Relaxed structures from a DFT study of atomic O adsorbed on Al-terminated Al3Ta(110)

They can include metastable forms and reference structures, such as a clean host or a free molecule. Learned potentials proposed many of the starting structures, and made any amorphous part.

A slab (Al66OTa18), relaxed in rev-vdW-DF2 with the first 48 atoms held:
85
Lattice="10.8783 0 0 -2.7196 12.8247 0 0 0 22.5" pbc="T T F"
Al 1.36 2.138 6
Al 4.079 2.138 6
Al 6.799 2.138 6
Al 9.518 2.138 6
Al -1.36 6.412 6
Al 1.36 6.412 6
Al 4.079 6.412 6
Al 6.799 6.412 6
Al -1.36 10.687 6
Al 1.36 10.687 6
Al 4.079 10.687 6
Al 6.799 10.687 6
Al 0 0 7.36
Ta 2.72 0 7.36
Al 5.439 0 7.36
Ta 8.159 0 7.36
Ta 0 4.275 7.36
Al 2.72 4.275 7.36
Ta 5.439 4.275 7.36
Al 8.159 4.275 7.36
Al 0 8.55 7.36
Ta 2.72 8.55 7.36
Al 5.439 8.55 7.36
Ta 8.159 8.55 7.36
Al 1.36 2.138 8.72
Al 4.079 2.138 8.72
Al 6.799 2.138 8.72
Al 9.518 2.138 8.72
Al -1.36 6.412 8.72
Al 1.36 6.412 8.72
Al 4.079 6.412 8.72
Al 6.799 6.412 8.72
Al -1.36 10.687 8.72
Al 1.36 10.687 8.72
Al 4.079 10.687 8.72
Al 6.799 10.687 8.72
Ta 0 0 10.079
Al 2.72 0 10.079
Ta 5.439 0 10.079
Al 8.159 0 10.079
Al 0 4.275 10.079
Ta 2.72 4.275 10.079
Al 5.439 4.275 10.079
Ta 8.159 4.275 10.079
Ta 0 8.55 10.079
Al 2.72 8.55 10.079
Ta 5.439 8.55 10.079
Al 8.159 8.55 10.079
Al 1.359 2.139 11.409
Al 4.078 2.142 11.409
Al 6.801 2.143 11.41
Al 9.519 2.14 11.412
Al -1.359 6.41 11.407
Al 1.361 6.421 11.42
Al 4.076 6.421 11.42
Al 6.798 6.409 11.41
Al -1.354 10.688 11.417
Al 1.366 10.684 11.427
Al 4.071 10.684 11.429
Al 6.793 10.688 11.417
Ta 2.725 0.01 12.786
Ta 8.153 0.007 12.787
Ta 0.003 4.28 12.783
Ta 5.435 4.274 12.791
Ta 8.156 8.527 12.772
Ta 2.719 8.59 12.841
Al 5.439 0.041 12.935
Al -0.001 0.004 13.003
Al 2.717 4.288 13.006
Al 8.16 4.277 12.995
Al -0.02 8.553 12.998
Al 5.457 8.553 12.997
Al 1.358 2.146 14.045
Al 9.518 2.142 14.048
Al -1.357 6.41 14.045
Al 6.794 6.408 14.047
Al 6.807 2.15 14.061
Al 4.071 2.154 14.057
Al 1.364 6.418 14.067
Al 4.072 6.417 14.069
Al -1.403 10.67 14.06
Al 1.22 10.737 14.085
Al 4.215 10.737 14.086
Al 6.839 10.669 14.061
O 2.717 9.983 14.701

A slab (Al66OTa18), relaxed in rev-vdW-DF2 with the first 48 atoms held:
85
Lattice="10.8783 0 0 -2.7196 12.8247 0 0 0 22.5" pbc="T T F"
Al 1.36 2.138 6
Al 4.079 2.138 6
Al 6.799 2.138 6
Al 9.518 2.138 6
Al -1.36 6.412 6
Al 1.36 6.412 6
Al 4.079 6.412 6
Al 6.799 6.412 6
Al -1.36 10.687 6
Al 1.36 10.687 6
Al 4.079 10.687 6
Al 6.799 10.687 6
Al 0 0 7.36
Ta 2.72 0 7.36
Al 5.439 0 7.36
Ta 8.159 0 7.36
Ta 0 4.275 7.36
Al 2.72 4.275 7.36
Ta 5.439 4.275 7.36
Al 8.159 4.275 7.36
Al 0 8.55 7.36
Ta 2.72 8.55 7.36
Al 5.439 8.55 7.36
Ta 8.159 8.55 7.36
Al 1.36 2.138 8.72
Al 4.079 2.138 8.72
Al 6.799 2.138 8.72
Al 9.518 2.138 8.72
Al -1.36 6.412 8.72
Al 1.36 6.412 8.72
Al 4.079 6.412 8.72
Al 6.799 6.412 8.72
Al -1.36 10.687 8.72
Al 1.36 10.687 8.72
Al 4.079 10.687 8.72
Al 6.799 10.687 8.72
Ta 0 0 10.079
Al 2.72 0 10.079
Ta 5.439 0 10.079
Al 8.159 0 10.079
Al 0 4.275 10.079
Ta 2.72 4.275 10.079
Al 5.439 4.275 10.079
Ta 8.159 4.275 10.079
Ta 0 8.55 10.079
Al 2.72 8.55 10.079
Ta 5.439 8.55 10.079
Al 8.159 8.55 10.079
Al 1.361 2.132 11.407
Al 4.08 2.129 11.409
Al 6.798 2.135 11.407
Al 9.517 2.137 11.405
Al 4.076 6.414 11.417
Al 6.803 6.413 11.418
Al -1.357 10.673 11.408
Al 1.357 10.672 11.407
Al 4.081 10.689 11.407
Al 6.797 10.69 11.407
Al -1.349 6.436 11.45
Al 1.349 6.437 11.452
Ta 8.156 0.007 12.79
Ta 0 4.24 12.753
Ta 5.438 4.261 12.794
Ta 2.748 8.57 12.764
Ta 8.13 8.565 12.764
Ta 0.003 12.803 12.798
Al 5.442 0 12.978
Al 2.72 4.239 12.989
Al 8.158 4.245 12.98
Al 5.44 8.549 13.009
Al 8.156 12.823 12.981
Al -0.001 8.492 13.315
Al 1.357 2.125 14.048
Al 6.796 2.133 14.05
Al 9.528 2.131 14.044
Al -1.383 10.686 14.045
Al 1.379 10.688 14.046
Al 4.092 10.69 14.042
Al 6.79 10.688 14.041
Al 4.073 2.126 14.053
Al 1.411 6.336 14.12
Al 9.469 6.336 14.12
Al 4.093 6.433 14.062
Al 6.781 6.433 14.062
O 0.001 7.252 14.793
